Relaxed crystal structures

SbSiAsO6 (P312), relaxed in r2SCAN+D4:
{"group": "P312", "cell": {"a": 4.791, "c": 4.904}, "sites": [["Sb", "1a", 0, 0, 0], ["Si", "1d", "1/3", "2/3", 0.5], ["As", "1f", "2/3", "1/3", 0.5], ["O", "6l", 0.0067, 0.381, 0.7041]]}

SbO2(OH)·H2O (Pc), relaxed in r2SCAN+D4:
{"group": "Pc", "cell": {"a": 5.639, "b": 4.764, "c": 5.338, "beta": 100.82}, "sites": [["Sb", "2a", 0.9798, 0.7431, 0.9919], ["O", "2a", 0.8897, 0.0781, 0.7878], ["O", "2a", 0.1056, 0.4252, 0.2101], ["O", "2a", 0.3414, 0.8952, 0.1089], ["O", "2a", 0.6376, 0.6242, 0.8842], ["H", "2a", 0.4636, 0.7967, 0.0192], ["H", "2a", 0.3521, 1.0982, 0.0942], ["H", "2a", 0.6213, 0.4248, 0.9101]]}

TeO2F2 (P21/c), relaxed in r2SCAN+D4:
{"group": "P2_1/c", "cell": {"a": 5.558, "b": 4.805, "c": 5.193, "beta": 115.34}, "sites": [["Te", "2a", 0, 0, 0], ["O", "4e", 0.1147, 0.185, 0.3571], ["F", "4e", 0.3411, 0.6419, 0.6308]]}

AgBiCuSbS4 (Pmn21), relaxed in r2SCAN+D4:
{"group": "Pmn2_1", "cell": {"a": 3.878, "b": 6.264, "c": 14.906}, "sites": [["Sb", "2a", 0, 0.9947, 0.062], ["Bi", "2a", 0, 0.4802, 0.4395], ["Ag", "2a", 0, 0.4717, 0.6804], ["Cu", "2a", 0, 0.0077, 0.8297], ["S", "2a", 0, 0.3769, 0.0836], ["S", "2a", 0, 0.8771, 0.3956], ["S", "2a", 0, 0.0745, 0.6743], ["S", "2a", 0, 0.6417, 0.8293]]}

BiCu2SbS4 (Pm), relaxed in r2SCAN+D4:
{"group": "Pm", "cell": {"a": 6.764, "b": 3.901, "c": 6.317, "beta": 90.15}, "sites": [["Sb", "1a", 0.018, 0, 0.215], ["Bi", "1b", 0.5144, 0.5, 0.2372], ["S", "1a", 0.3341, 0, -0.0085], ["S", "1b", 0.8551, 0.5, -0.0113], ["S", "1a", 0.6735, 0, 0.53], ["S", "1b", 0.1767, 0.5, 0.515], ["Cu", "1a", 0.3399, 0, 0.6327], ["Cu", "1b", 0.8474, 0.5, 0.6301]]}

BiCu2SbS4 (Pmc21), relaxed in r2SCAN+D4:
{"group": "Pmc2_1", "cell": {"a": 3.829, "b": 14.39, "c": 6.106}, "sites": [["Sb", "2a", 0, 0.8142, 0.23], ["Cu", "2b", 0.5, 0.9237, 0.7487], ["S", "2a", 0, 0.8521, 0.6209], ["S", "2b", 0.5, 0.927, 0.1217], ["Bi", "2b", 0.5, 0.6886, 0.7734], ["Cu", "2a", 0, 0.5786, 0.2485], ["S", "2b", 0.5, 0.655, 0.3619], ["S", "2a", 0, 0.5692, 0.8775]]}
